Relaxed crystal structures

Cs3VO4 (Pnma), relaxed in HSE06:
{"group": "Pnma", "cell": {"a": 12.424, "b": 9.112, "c": 6.753}, "sites": [["V", "4c", 0.1114, 0.25, 0.2225], ["Cs", "4c", 0.4281, 0.25, 0.8576], ["Cs", "8d", 0.3532, 0.0111, 0.3079], ["O", "8d", 0.1062, 0.0966, 0.3662], ["O", "4c", 1.0047, 0.25, 0.0614], ["O", "4c", 0.2291, 0.25, 1.0906]]}

AgMgVO4 (Pnma), relaxed in HSE06:
{"group": "Pnma", "cell": {"a": 9.435, "b": 6.75, "c": 5.317}, "sites": [["Mg", "4a", 0, 0, 0], ["Ag", "4c", 0.3492, 0.25, 0.9996], ["V", "4c", 0.1783, 0.25, 0.4734], ["O", "4c", 0.1157, 0.25, 0.7784], ["O", "4c", 0.3639, 0.25, 0.4423], ["O", "8d", 0.1151, 0.0546, 0.3144]]}

BiMgVO5 (P21/c), relaxed in HSE06:
{"group": "P2_1/n", "cell": {"a": 7.584, "b": 11.6, "c": 5.323, "beta": 107.39}, "sites": [["Bi", "4e", 0.1791, 0.0932, 0.1162], ["Mg", "4e", 0.8237, 0.0795, 0.3738], ["V", "4e", 0.0282, 0.351, 0.2158], ["O", "4e", 0.9849, 0.2161, 0.3087], ["O", "4e", 0.1741, 0.4303, 0.4678], ["O", "4e", 0.1334, 0.3275, 0.9867], ["O", "4e", 0.8291, 0.4265, 0.0806], ["O", "4e", 0.0157, 0.9748, 0.2533]]}

CuMg4V3O12 (I-42d), relaxed in HSE06:
{"group": "I-42d", "cell": {"a": 6.845, "c": 19.063}, "sites": [["Cu", "4b", 0, 0, 0.5], ["V", "4a", 0, 0, 0], ["V", "8d", 0.6501, 0.25, 0.125], ["Mg", "8d", 0.2402, 0.25, 0.125], ["Mg", "8c", 0, 0, 0.2253], ["O", "16e", 0.0555, 0.2079, 0.0445], ["O", "16e", 0.4917, 0.2903, 0.1932], ["O", "16e", 0.2229, 0.5455, 0.1032]]}

Mg4AuV3O12 (I-42d), relaxed in HSE06:
{"group": "I-42d", "cell": {"a": 6.868, "c": 19.564}, "sites": [["Au", "4b", 0, 0, 0.5], ["V", "4a", 0, 0, 0], ["V", "8d", 0.6534, 0.25, 0.125], ["Mg", "8d", 0.2379, 0.25, 0.125], ["Mg", "8c", 0, 0, 0.2259], ["O", "16e", 0.0605, 0.2053, 0.044], ["O", "16e", 0.4943, 0.3074, 0.1891], ["O", "16e", 0.2167, 0.5485, 0.1013]]}

LiMg4V3O12 (I-42d), relaxed in HSE06:
{"group": "I-42d", "cell": {"a": 6.844, "c": 18.932}, "sites": [["Li", "4b", 0, 0, 0.5], ["V", "4a", 0, 0, 0], ["V", "8d", 0.6487, 0.25, 0.125], ["Mg", "8d", 0.2416, 0.25, 0.125], ["Mg", "8c", 0, 0, 0.2253], ["O", "16e", 0.0533, 0.2077, 0.0451], ["O", "16e", 0.491, 0.2886, 0.1935], ["O", "16e", 0.2287, 0.5437, 0.1016]]}

Mg8ZnV6O24 (I-4), relaxed in HSE06:
{"group": "I-4", "cell": {"a": 6.836, "c": 19.047}, "sites": [["Zn", "2b", 0, 0, 0.5], ["V", "2a", 0, 0, 0], ["V", "2c", 0, 0.5, 0.25], ["V", "8g", 0.6505, 0.2532, 0.124], ["Mg", "8g", 0.2403, 0.2482, 0.1257], ["Mg", "4e", 0, 0, 0.2263], ["Mg", "4f", 0, 0.5, 0.0257], ["O", "8g", 0.0556, 0.2079, 0.0446], ["O", "8g", 0.0531, 0.2912, 0.2054], ["O", "8g", 0.493, 0.3019, 0.1886], ["O", "8g", 0.4907, 0.2278, 0.0515], ["O", "8g", 0.2219, 0.5421, 0.1021], ["O", "8g", 0.2273, 0.9533, 0.1453]]}

Mg2Zn7V6O24 (I-4), relaxed in HSE06:
{"group": "I-4", "cell": {"a": 6.842, "c": 19.224}, "sites": [["Zn", "2b", 0, 0, 0.5], ["V", "2a", 0, 0, 0], ["V", "2c", 0, 0.5, 0.25], ["V", "8g", 0.6479, 0.2524, 0.124], ["Zn", "8g", 0.2355, 0.2482, 0.1271], ["Mg", "4e", 0, 0, 0.2271], ["Zn", "4f", 0, 0.5, 0.0247], ["O", "8g", 0.0549, 0.2075, 0.0448], ["O", "8g", 0.05, 0.2897, 0.2065], ["O", "8g", 0.493, 0.3015, 0.189], ["O", "8g", 0.4967, 0.2302, 0.0496], ["O", "8g", 0.2209, 0.544, 0.1043], ["O", "8g", 0.2271, 0.9523, 0.1453]]}

Mg4Zn5V6O24 (I-4), relaxed in HSE06:
{"group": "I-4", "cell": {"a": 6.831, "c": 19.166}, "sites": [["Zn", "2b", 0, 0, 0.5], ["V", "2a", 0, 0, 0], ["V", "2c", 0, 0.5, 0.25], ["V", "8g", 0.6484, 0.2533, 0.1239], ["Mg", "8g", 0.2363, 0.2481, 0.1259], ["Zn", "4e", 0, 0, 0.2294], ["Zn", "4f", 0, 0.5, 0.024], ["O", "8g", 0.0542, 0.2086, 0.0444], ["O", "8g", 0.0499, 0.2894, 0.2058], ["O", "8g", 0.4897, 0.2991, 0.1884], ["O", "8g", 0.489, 0.2312, 0.0514], ["O", "8g", 0.2219, 0.5421, 0.1039], ["O", "8g", 0.2297, 0.9538, 0.1432]]}

Mg2ZnV2O8 (I-4), relaxed in HSE06:
{"group": "I-4", "cell": {"a": 6.83, "c": 19.125}, "sites": [["Zn", "2b", 0, 0, 0.5], ["V", "2a", 0, 0, 0], ["V", "2c", 0, 0.5, 0.25], ["V", "8g", 0.6493, 0.254, 0.1235], ["Mg", "8g", 0.2378, 0.247, 0.1257], ["Zn", "4e", 0, 0, 0.2291], ["Mg", "4f", 0, 0.5, 0.0255], ["O", "8g", 0.055, 0.2082, 0.0444], ["O", "8g", 0.0506, 0.2898, 0.2056], ["O", "8g", 0.4904, 0.3003, 0.1881], ["O", "8g", 0.4904, 0.2291, 0.0511], ["O", "8g", 0.221, 0.5415, 0.1025], ["O", "8g", 0.2295, 0.9528, 0.1435]]}

Mg2ZnV2O8 (Cmce), relaxed in HSE06:
{"group": "Cmce", "cell": {"a": 6.098, "b": 11.455, "c": 8.244}, "sites": [["Zn", "4a", 0, 0, 0], ["Mg", "8e", 0.25, 0.135, 0.25], ["V", "8f", 0, 0.3784, 0.121], ["O", "8f", 0, 0.2507, 0.2251], ["O", "8f", 0, 0.0017, 0.2446], ["O", "16g", 0.277, 0.1184, 0.9978]]}

Mg2ZnV2O8 (P21), relaxed in HSE06:
{"group": "P2_1", "cell": {"a": 7.899, "b": 8.451, "c": 5.316, "beta": 97.63}, "sites": [["Zn", "2a", 0.3634, 0.143, 0.8419], ["Mg", "2a", 0.1441, 0.8706, 0.6539], ["Mg", "2a", 0.7511, 0.0138, 0.2413], ["V", "2a", 0.9494, 0.209, 0.7944], ["V", "2a", 0.5593, 0.8188, 0.6932], ["O", "2a", 0.8029, 0.1548, 0.5528], ["O", "2a", 0.7071, 0.8957, 0.9065], ["O", "2a", 0.8649, 0.2146, 0.0735], ["O", "2a", 0.6333, 0.8136, 0.402], ["O", "2a", 0.0127, 0.3857, 0.6836], ["O", "2a", 0.5001, 0.6426, 0.8207], ["O", "2a", 0.1164, 0.0788, 0.8202], ["O", "2a", 0.3857, 0.9407, 0.666]]}
